Computed properties of Ag3VSe4 (Ima2)

Ag3VSe4 was modelled from Ag3VSe4 (Cmm2; itself a constructed crystal) by rearranging the V and Ag atoms into a pattern of space group Ima2.

Structure relaxed by PBEsol in the program VASP. Relaxed separately: the machine-learned potential SevenNet-l3i5.

Computing times, on virtual CPUs of a shared Intel Xeon server
Method | k-points | One run
PBEsol (VASP) | 5×5×5 | not given
r2SCAN (VASP) | 5×5×5 | not given
HSE06 (VASP) | 3×3×3 | not given
SevenNet-l3i5 | n/a | under 1 s on 1 CPU
PBEsol+DMFT (w2dynamics) | 6×6×6 | 12 min on 16 CPUs
One run is the wall time to compute the 16-atom cell from scratch, at fixed geometry with those k-points, plus any analysis of its bands, orbitals and charges, which differs between methods. DMFT's k-points and times are for primitive cells, which can have fewer atoms, and one run covers its bands and all the iterations of its loop.

A machine-learned potential finds that this structure, once disturbed, distorts and gains at least 32 meV per atom. The density of states is a broadened average over interpolated bands, and can be 20% or more from the value at the Fermi level itself. Bulk Ag3VSe4 (Ima2 order) was computed with parallel spins. At its relaxed geometry under PBEsol, one antiparallel start ends about 15 meV per magnetic atom higher, and no other order was tried.

The crystal is orthorhombic (Ima2). Its primitive cell in POSCAR format:
Ag3VSe4
1.0
0.0381 -8.0585 0.0587
-4.0068 4.0898 -5.6713
8.0585 -0.0381 -0.0587
Ag Se V
6 8 2
Direct
0.7541 0.4888 0.7416
0.2541 0.5138 0.2666
0.4987 0.0013 0.4987
0.9987 0.5013 0.4987
0.0039 0.4767 0.9793
0.5039 0.5259 0.5285
0.8679 0.7668 0.1334
0.3866 0.7947 0.68
0.91 0.8165 0.6532
0.41 0.758 0.0948
0.838 0.186 0.0948
0.338 0.2445 0.6532
0.3679 0.2358 0.1024
0.8866 0.2079 0.5932
0.9959 0.0013 0.9959
0.4959 0.5013 0.9959

Property | Method and value
Formation energy (eV/atom) | PBEsol gives −0.149, SevenNet-l3i5 gives −0.196
Spin moment per atom (μB) | PBEsol gives 0.04
Volume per atom (Å³) | PBEsol gives 23.02, SevenNet-l3i5 gives 25.29
Density of states within 0.4 eV of E_F (states/eV per atom) | PBEsol gives 0.45

It has no band gap in PBEsol, and the states at the Fermi level are mainly V d and Se p. Dynamical mean-field theory (PBEsol+DMFT in w2dynamics; U = 4.9 eV and J = 0.64 eV on V d; a static U of 3 eV on Se p) describes the paramagnet at 600 K. Such results depend on U and J, and some true Mott insulators stay metals. The paramagnet is a Fermi liquid. It has a mass enhancement of 1.6 and no large unscreened d moment.

At 0 K, SevenNet-l3i5 finds a vibration that is very soft or unstable. In PBEsol another ordering, of space group P-43m, lies 140 meV/atom lower.